Relaxed crystal structures

Co7Ir3 (Amm2), relaxed in r2SCAN:
{"group": "Amm2", "cell": {"a": 3.653, "b": 3.636, "c": 18.2}, "sites": [["Co", "2a", 0, 0, 0], ["Co", "2a", 0, 0, 0.1902], ["Co", "2a", 0, 0, 0.3936], ["Co", "2a", 0, 0, 0.597], ["Co", "2b", 0.5, 0, 0.0984], ["Co", "2b", 0.5, 0, 0.288], ["Co", "2b", 0.5, 0, 0.6901], ["Ir", "2a", 0, 0, 0.789], ["Ir", "2b", 0.5, 0, 0.4985], ["Ir", "2b", 0.5, 0, 0.8941]]}

Co2IrPt2 (R-3m), relaxed in r2SCAN:
{"group": "R-3m", "cell": {"a": 2.692, "c": 32.496}, "sites": [["Ir", "3a", 0, 0, 0], ["Co", "6c", 0, 0, 0.3974], ["Pt", "6c", 0, 0, 0.2047]]}

Co3IrPd4 (R-3m), relaxed in r2SCAN:
{"group": "R-3m", "cell": {"a": 5.377, "c": 25.872}, "sites": [["Ir", "6c", 0, 0, 0.1305], ["Co", "18h", 0.4942, 0.5058, 0.1284], ["Pd", "6c", 0, 0, 0.2859], ["Pd", "18h", 0.499, 0.501, 0.2882]]}

Co3IrPd4 (P-3m1), relaxed in r2SCAN:
{"group": "P-3m1", "cell": {"a": 5.373, "c": 8.648}, "sites": [["Pd", "2d", "1/3", "2/3", 0.1443], ["Pd", "6i", 0.834, 0.166, 0.1358], ["Ir", "2d", "1/3", "2/3", 0.609], ["Co", "6i", 0.8394, 0.1606, 0.6141]]}

Co4IrPt4 (C2/m), relaxed in r2SCAN:
{"group": "C2/m", "cell": {"a": 4.648, "b": 7.996, "c": 6.72, "beta": 102.49}, "sites": [["Ir", "2a", 0, 0, 0], ["Co", "4g", 0, 0.3409, 0], ["Co", "4i", 0.7689, 0, 0.3196], ["Pt", "8j", 0.7757, 0.3332, 0.3265]]}

Co2IrPt2 (I4/mmm), relaxed in r2SCAN:
{"group": "I4/mmm", "cell": {"a": 2.697, "c": 18.466}, "sites": [["Ir", "2a", 0, 0, 0], ["Co", "4e", 0, 0, 0.4049], ["Pt", "4e", 0, 0, 0.1925]]}

Co3IrPd4 (P4mm), relaxed in r2SCAN:
{"group": "P4mm", "cell": {"a": 3.791, "c": 7.515}, "sites": [["Co", "2c", 0.5, 0, 0], ["Ir", "1a", 0, 0, 0.2198], ["Co", "1b", 0.5, 0.5, 0.2212], ["Pd", "2c", 0.5, 0, 0.4805], ["Pd", "1a", 0, 0, 0.7584], ["Pd", "1b", 0.5, 0.5, 0.758]]}

Co4IrPt4 (C2/m), relaxed in r2SCAN:
{"group": "C2/m", "cell": {"a": 4.634, "b": 8.004, "c": 6.558, "beta": 89.71}, "sites": [["Ir", "2a", 0, 0, 0], ["Co", "4g", 0, 0.3422, 0], ["Co", "4i", 0.3304, 0, 0.318], ["Pt", "8j", 0.3237, 0.3333, 0.3267]]}

Co4IrPt4 (Cmcm), relaxed in r2SCAN:
{"group": "Cmcm", "cell": {"a": 7.998, "b": 4.676, "c": 13.028}, "sites": [["Ir", "4c", 0, 0.4836, 0.25], ["Co", "8g", 0.3379, 0.5017, 0.25], ["Co", "8f", 0, 0.1645, 0.0911], ["Pt", "16h", 0.3334, 0.1729, 0.0871]]}

Co3IrPt4 (P-3m1), relaxed in r2SCAN:
{"group": "P-3m1", "cell": {"a": 5.392, "c": 8.789}, "sites": [["Pt", "2d", "1/3", "2/3", 0.1468], ["Pt", "6i", 0.8338, 0.1662, 0.1395], ["Ir", "2d", "1/3", "2/3", 0.6076], ["Co", "6i", 0.8384, 0.1616, 0.6135]]}

Co4IrPt4 (I4/mmm), relaxed in r2SCAN:
{"group": "I4/mmm", "cell": {"a": 2.7, "c": 33.444}, "sites": [["Ir", "2a", 0, 0, 0], ["Pt", "4e", 0, 0, 0.1088], ["Pt", "4e", 0, 0, 0.2182], ["Co", "4e", 0, 0, 0.3357], ["Co", "4e", 0, 0, 0.4468]]}

Co4IrPt4 (Cmmm), relaxed in r2SCAN:
{"group": "Cmmm", "cell": {"a": 3.857, "b": 33.118, "c": 3.817}, "sites": [["Pt", "2a", 0, 0, 0], ["Pt", "2c", 0.5, 0, 0.5], ["Co", "4i", 0, 0.4443, 0], ["Co", "4j", 0, 0.0551, 0.5], ["Ir", "4i", 0, 0.1095, 0], ["Pt", "4j", 0, 0.3905, 0.5], ["Co", "4i", 0, 0.3368, 0], ["Co", "4j", 0, 0.1644, 0.5], ["Pt", "4i", 0, 0.2183, 0], ["Pt", "4j", 0, 0.2821, 0.5]]}

Co4IrPd4 (C2/m), relaxed in r2SCAN:
{"group": "C2/m", "cell": {"a": 4.606, "b": 7.932, "c": 6.715, "beta": 101.75}, "sites": [["Ir", "2a", 0, 0, 0], ["Co", "4g", 0, 0.3392, 0], ["Co", "4i", 0.7623, 0, 0.3139], ["Pd", "8j", 0.7727, 0.3336, 0.3298]]}

Co4IrPd4 (Cmcm), relaxed in r2SCAN:
{"group": "Cmcm", "cell": {"a": 7.94, "b": 4.613, "c": 13.086}, "sites": [["Ir", "4c", 0, 0.8582, 0.25], ["Co", "8g", 0.3378, 0.8439, 0.25], ["Co", "8f", 0, 0.1794, 0.0935], ["Pd", "16h", 0.3335, 0.1744, 0.0855]]}

Co4IrPd4 (I4/mmm), relaxed in r2SCAN:
{"group": "I4/mmm", "cell": {"a": 2.715, "c": 32.358}, "sites": [["Ir", "2a", 0, 0, 0], ["Pd", "4e", 0, 0, 0.1094], ["Co", "4e", 0, 0, 0.2283], ["Pd", "4e", 0, 0, 0.3268], ["Co", "4e", 0, 0, 0.4457]]}

Co4IrPd4 (P63/mmc), relaxed in r2SCAN:
{"group": "P6_3/mmc", "cell": {"a": 2.686, "c": 38.258}, "sites": [["Ir", "2b", 0, 0, 0.25], ["Co", "4f", "1/3", "2/3", 0.0244], ["Pd", "4f", "2/3", "1/3", 0.0791], ["Pd", "4e", 0, 0, 0.1413], ["Co", "4f", "1/3", "2/3", 0.1958]]}
